Relaxed structures from a DFT study of Ru at the Σ5 (310)[001] symmetric tilt grain boundary in bcc Mo

They can include metastable forms and reference structures, such as a clean host or a free molecule. Learned potentials proposed many of the starting structures, and made any amorphous part.

A slab (Mo129Ru), relaxed in r2SCAN with the first 15 atoms held:
130
Lattice="7.8769 4.9818 0 -7.8769 4.9818 0 0 0 37.72" pbc="T T F"
Mo -1.161 1.522 17.173
Mo 1.989 1.522 17.173
Mo -2.737 6.504 17.173
Mo 0.414 6.504 17.173
Mo 3.565 6.504 17.173
Mo -4.721 4.457 18.357
Mo -1.57 4.457 18.357
Mo 1.581 4.457 18.357
Mo 4.732 4.457 18.357
Mo 0.005 9.439 18.357
Mo -1.973 1.498 19.564
Mo 1.178 1.498 19.564
Mo -3.548 6.48 19.564
Mo -0.397 6.48 19.564
Mo 2.754 6.48 19.564
Mo -2.884 3.413 6.509
Mo 0.327 3.405 6.496
Mo 3.477 3.404 6.496
Mo -1.19 8.393 6.509
Ru 1.901 8.361 6.608
Mo 1.9 1.534 7.27
Mo -1.257 1.561 7.292
Mo -2.824 6.543 7.293
Mo 0.295 6.499 7.294
Mo 3.5 6.5 7.296
Mo -1.265 4.491 8.242
Mo 1.898 4.492 8.242
Mo 5.059 4.491 8.242
Mo -4.379 4.537 8.265
Mo 0.297 9.518 8.264
Mo -2.836 2.493 9.294
Mo 0.326 2.5 9.289
Mo 3.475 2.5 9.289
Mo -1.24 7.475 9.294
Mo 1.901 7.477 9.265
Mo -5.977 5.487 10.253
Mo -2.822 5.487 10.263
Mo 0.326 5.487 10.258
Mo 3.474 5.488 10.258
Mo 6.621 5.486 10.262
Mo -4.405 3.505 11.268
Mo -1.252 3.504 11.274
Mo 1.902 3.503 11.27
Mo 5.056 3.505 11.274
Mo 0.331 8.486 11.268
Mo 0.32 1.513 12.265
Mo -4.407 6.496 12.265
Mo -1.256 6.496 12.269
Mo 1.895 6.496 12.258
Mo 5.047 6.496 12.268
Mo -5.981 4.503 13.258
Mo -2.829 4.505 13.26
Mo 0.321 4.503 13.258
Mo 3.47 4.503 13.258
Mo 6.621 4.505 13.26
Mo -2.827 7.5 14.25
Mo 0.323 7.498 14.248
Mo 3.474 7.499 14.248
Mo -1.253 2.519 14.25
Mo 1.899 2.518 14.251
Mo 0.328 0.51 15.247
Mo -4.399 5.491 15.248
Mo -1.247 5.491 15.249
Mo 1.904 5.492 15.245
Mo 5.054 5.491 15.25
Mo -2.841 3.519 16.249
Mo 0.31 3.519 16.249
Mo 3.461 3.519 16.25
Mo -1.264 8.5 16.25
Mo 1.886 8.501 16.25
Mo -3.456 3.493 20.467
Mo -0.306 3.493 20.467
Mo 2.845 3.493 20.467
Mo -1.881 8.475 20.467
Mo 1.27 8.475 20.467
Mo -0.32 0.48 21.474
Mo -5.046 5.462 21.474
Mo -1.895 5.462 21.474
Mo 1.256 5.462 21.473
Mo 4.406 5.462 21.473
Mo -1.889 2.493 22.485
Mo 1.262 2.493 22.485
Mo -3.464 7.475 22.485
Mo -0.314 7.475 22.485
Mo 2.837 7.475 22.485
Mo -6.611 4.478 23.461
Mo -3.46 4.478 23.461
Mo -0.309 4.478 23.461
Mo 2.841 4.478 23.461
Mo 5.992 4.478 23.461
Mo -0.31 1.488 24.459
Mo -5.036 6.469 24.459
Mo -1.886 6.469 24.459
Mo 1.265 6.469 24.459
Mo 4.416 6.469 24.459
Mo -5.044 3.485 25.462
Mo -1.893 3.485 25.462
Mo 1.258 3.485 25.462
Mo 4.409 3.485 25.462
Mo -0.318 8.467 25.462
Mo -6.618 5.471 26.451
Mo -3.468 5.471 26.451
Mo -0.317 5.471 26.451
Mo 2.834 5.471 26.451
Mo 5.985 5.471 26.451
Mo -3.463 2.471 27.461
Mo -0.312 2.471 27.461
Mo 2.839 2.471 27.461
Mo -1.888 7.453 27.461
Mo 1.263 7.453 27.461
Mo -5.038 4.466 28.43
Mo -1.887 4.466 28.43
Mo 1.264 4.466 28.43
Mo 4.414 4.466 28.43
Mo -0.312 9.448 28.43
Mo -1.888 1.491 29.475
Mo 1.263 1.491 29.475
Mo -3.463 6.473 29.475
Mo -0.312 6.473 29.475
Mo 2.838 6.473 29.475
Mo -3.468 3.539 30.437
Mo -0.317 3.539 30.437
Mo 2.833 3.539 30.437
Mo -1.893 8.521 30.437
Mo 1.258 8.521 30.437
Mo -0.313 0.394 31.227
Mo -5.039 5.376 31.227
Mo -1.888 5.376 31.228
Mo 1.263 5.376 31.228
Mo 4.413 5.375 31.228

A slab (Mo130Ru), relaxed in r2SCAN with the first 15 atoms held:
131
Lattice="7.8769 4.9818 0 -7.8769 4.9818 0 0 0 37.72" pbc="T T F"
Mo -1.161 1.522 17.173
Mo 1.989 1.522 17.173
Mo -2.737 6.504 17.173
Mo 0.414 6.504 17.173
Mo 3.565 6.504 17.173
Mo -4.721 4.457 18.357
Mo -1.57 4.457 18.357
Mo 1.581 4.457 18.357
Mo 4.732 4.457 18.357
Mo 0.005 9.439 18.357
Mo -1.973 1.498 19.564
Mo 1.178 1.498 19.564
Mo -3.548 6.48 19.564
Mo -0.397 6.48 19.564
Mo 2.754 6.48 19.564
Mo -2.824 3.409 6.493
Mo 0.327 3.409 6.493
Mo 3.478 3.409 6.493
Mo -1.248 8.39 6.493
Mo 1.903 8.39 6.493
Mo -1.252 1.572 7.282
Mo 1.899 1.572 7.282
Mo -2.827 6.554 7.282
Mo 0.324 6.554 7.282
Mo 3.474 6.554 7.282
Mo -4.404 4.506 8.246
Mo -1.253 4.506 8.246
Mo 1.898 4.506 8.246
Mo 5.049 4.506 8.246
Mo 0.323 9.488 8.246
Mo -2.825 2.499 9.29
Mo 0.326 2.499 9.29
Mo 3.476 2.499 9.29
Mo -1.25 7.481 9.29
Mo 1.901 7.481 9.29
Mo -5.977 5.488 10.257
Mo -2.826 5.487 10.257
Mo 0.324 5.487 10.257
Mo 3.475 5.487 10.257
Mo 6.626 5.488 10.257
Mo -4.4 3.506 11.27
Mo -1.249 3.506 11.271
Mo 1.902 3.506 11.27
Mo 5.053 3.506 11.27
Mo 0.327 8.488 11.271
Mo 0.32 1.516 12.265
Mo -4.406 6.498 12.265
Mo -1.255 6.497 12.265
Mo 1.896 6.497 12.265
Mo 5.046 6.497 12.265
Mo -5.981 4.506 13.257
Mo -2.831 4.506 13.257
Mo 0.32 4.506 13.257
Mo 3.471 4.506 13.257
Mo 6.622 4.506 13.257
Mo -1.253 2.52 14.249
Mo 1.898 2.52 14.249
Mo -2.828 7.502 14.249
Mo 0.323 7.502 14.249
Mo 3.474 7.502 14.249
Mo 0.328 0.511 15.247
Mo -4.399 5.493 15.247
Mo -1.248 5.493 15.247
Mo 1.903 5.492 15.247
Mo 5.054 5.493 15.247
Mo -2.841 3.52 16.249
Mo 0.311 3.52 16.249
Mo 3.462 3.52 16.25
Mo -1.265 8.501 16.249
Mo 1.886 8.501 16.249
Mo -3.457 3.494 20.47
Mo -0.306 3.493 20.467
Mo 2.845 3.494 20.468
Mo -1.88 8.476 20.471
Mo 1.27 8.474 20.467
Mo -0.32 0.481 21.473
Mo -5.047 5.463 21.472
Mo -1.895 5.462 21.472
Mo 1.255 5.464 21.478
Mo 4.406 5.462 21.472
Mo -1.889 2.494 22.483
Mo 1.263 2.495 22.486
Mo -3.464 7.476 22.482
Mo -0.313 7.476 22.485
Mo 2.837 7.475 22.485
Mo -6.611 4.48 23.46
Mo -3.459 4.482 23.467
Mo -0.308 4.479 23.461
Mo 2.84 4.48 23.462
Mo 5.991 4.482 23.467
Mo -0.309 1.49 24.459
Mo -5.038 6.472 24.459
Mo -1.889 6.469 24.454
Mo 1.265 6.476 24.468
Mo 4.418 6.469 24.453
Mo -5.045 3.489 25.464
Mo -1.895 3.487 25.456
Mo 1.257 3.491 25.465
Mo 4.41 3.487 25.456
Mo -0.316 8.471 25.465
Mo -6.619 5.472 26.449
Mo -3.463 5.477 26.459
Mo -0.316 5.478 26.452
Mo 2.833 5.478 26.453
Mo 5.98 5.477 26.459
Mo -3.467 2.473 27.446
Mo -1.884 7.455 27.445
Mo -0.32 2.484 27.466
Mo 2.845 2.485 27.465
Mo 1.263 7.463 27.478
Mo -5.034 4.471 28.443
Mo -1.893 4.474 28.417
Mo 1.263 4.479 28.449
Mo 4.418 4.475 28.417
Mo -0.316 9.452 28.443
Mo 1.262 1.481 29.412
Mo -1.895 1.505 29.468
Mo -3.457 6.488 29.467
Mo -0.317 6.466 29.479
Mo 2.84 6.466 29.479
Mo -3.459 3.539 30.418
Mo -1.902 8.521 30.417
Mo -0.336 3.525 30.497
Mo 2.853 3.525 30.498
Mo 1.257 8.539 30.47
Mo -1.904 5.355 31.245
Mo 4.426 5.355 31.244
Mo 1.261 5.451 31.243
Mo -0.306 0.455 31.271
Mo -5.049 5.439 31.27
Ru 1.258 2.378 32.056

A slab (Mo129Ru), relaxed in r2SCAN with the first 15 atoms held:
130
Lattice="7.8769 4.9818 0 -7.8769 4.9818 0 0 0 37.72" pbc="T T F"
Mo -1.161 1.522 17.173
Mo 1.989 1.522 17.173
Mo -2.737 6.504 17.173
Mo 0.414 6.504 17.173
Mo 3.565 6.504 17.173
Mo -4.721 4.457 18.357
Mo -1.57 4.457 18.357
Mo 1.581 4.457 18.357
Mo 4.732 4.457 18.357
Mo 0.005 9.439 18.357
Mo -1.973 1.498 19.564
Mo 1.178 1.498 19.564
Mo -3.548 6.48 19.564
Mo -0.397 6.48 19.564
Mo 2.754 6.48 19.564
Mo 0.369 3.38 6.478
Mo 3.436 3.382 6.479
Mo -2.798 3.484 6.522
Mo -1.276 8.466 6.52
Mo -1.215 1.58 7.308
Mo 1.901 1.567 7.288
Mo -2.861 6.562 7.307
Mo 0.241 6.536 7.387
Mo 3.56 6.533 7.386
Mo -1.262 4.515 8.238
Mo 1.899 4.509 8.229
Mo 5.06 4.514 8.238
Mo -4.391 4.507 8.271
Mo 0.312 9.489 8.272
Mo 1.901 7.494 9.223
Mo -2.837 2.482 9.296
Mo 0.33 2.51 9.293
Mo 3.472 2.511 9.293
Mo -1.237 7.463 9.295
Mo -5.975 5.479 10.251
Mo -2.832 5.484 10.259
Mo 0.328 5.497 10.292
Mo 3.474 5.497 10.293
Mo 6.634 5.483 10.258
Mo -4.406 3.503 11.272
Mo -1.25 3.507 11.266
Mo 1.903 3.506 11.268
Mo 5.057 3.508 11.265
Mo 0.335 8.485 11.273
Mo 1.897 6.496 12.247
Mo 0.323 1.515 12.264
Mo -4.409 6.497 12.264
Mo -1.251 6.498 12.275
Mo 5.044 6.497 12.275
Mo -5.982 4.504 13.261
Mo -2.83 4.509 13.254
Mo 0.32 4.501 13.263
Mo 3.472 4.5 13.263
Mo 6.622 4.51 13.253
Mo -1.25 2.521 14.25
Mo 1.899 2.516 14.249
Mo -2.83 7.502 14.248
Mo 0.32 7.499 14.246
Mo 3.476 7.5 14.246
Mo 0.329 0.511 15.247
Mo -4.396 5.493 15.247
Mo 1.904 5.495 15.245
Mo -1.245 5.493 15.253
Mo 5.053 5.492 15.253
Mo -2.839 3.521 16.247
Mo 0.311 3.52 16.248
Mo 3.462 3.521 16.249
Mo -1.262 8.503 16.247
Mo 1.887 8.502 16.251
Mo -3.457 3.494 20.468
Mo -0.306 3.494 20.47
Mo 2.845 3.492 20.466
Mo -1.881 8.475 20.47
Mo 1.27 8.476 20.467
Mo -0.321 0.48 21.472
Mo -5.046 5.463 21.478
Mo -1.895 5.461 21.473
Mo 1.256 5.463 21.472
Mo 4.405 5.463 21.473
Mo -1.889 2.493 22.483
Mo 1.262 2.493 22.485
Mo -3.465 7.475 22.485
Mo -0.314 7.475 22.483
Mo 2.838 7.476 22.486
Mo -6.61 4.478 23.461
Mo -3.462 4.479 23.462
Mo -0.311 4.48 23.467
Mo 2.841 4.479 23.46
Mo 5.993 4.48 23.466
Mo -0.313 1.486 24.454
Mo -5.037 6.475 24.468
Mo -1.884 6.468 24.453
Mo 1.266 6.471 24.458
Mo 4.414 6.471 24.459
Mo -5.045 3.489 25.465
Mo -1.891 3.485 25.456
Mo 1.259 3.487 25.465
Mo 4.407 3.487 25.465
Mo -0.32 8.467 25.456
Mo 2.833 5.47 26.449
Mo -6.618 5.476 26.452
Mo -3.469 5.476 26.453
Mo -0.322 5.475 26.459
Mo 5.989 5.475 26.459
Mo -0.309 2.471 27.445
Mo -1.892 7.453 27.445
Mo -3.457 2.482 27.465
Mo 2.838 2.48 27.478
Mo 1.255 7.463 27.465
Mo -5.039 4.476 28.449
Mo -1.884 4.472 28.417
Mo 1.259 4.468 28.443
Mo 4.418 4.468 28.443
Mo -0.317 9.454 28.416
Mo 2.837 6.46 29.412
Mo -1.882 1.503 29.467
Mo 1.258 1.482 29.478
Mo -3.462 6.464 29.479
Mo -0.32 6.485 29.468
Mo -0.327 3.536 30.416
Mo -1.884 8.518 30.418
Mo -3.449 3.522 30.497
Mo 2.832 3.555 30.47
Mo 1.239 8.505 30.496
Mo -0.33 0.371 31.244
Mo -5.041 5.444 31.243
Mo -1.875 5.353 31.244
Mo 1.269 5.434 31.272
Mo 4.402 5.436 31.27
Ru 2.834 7.354 32.055
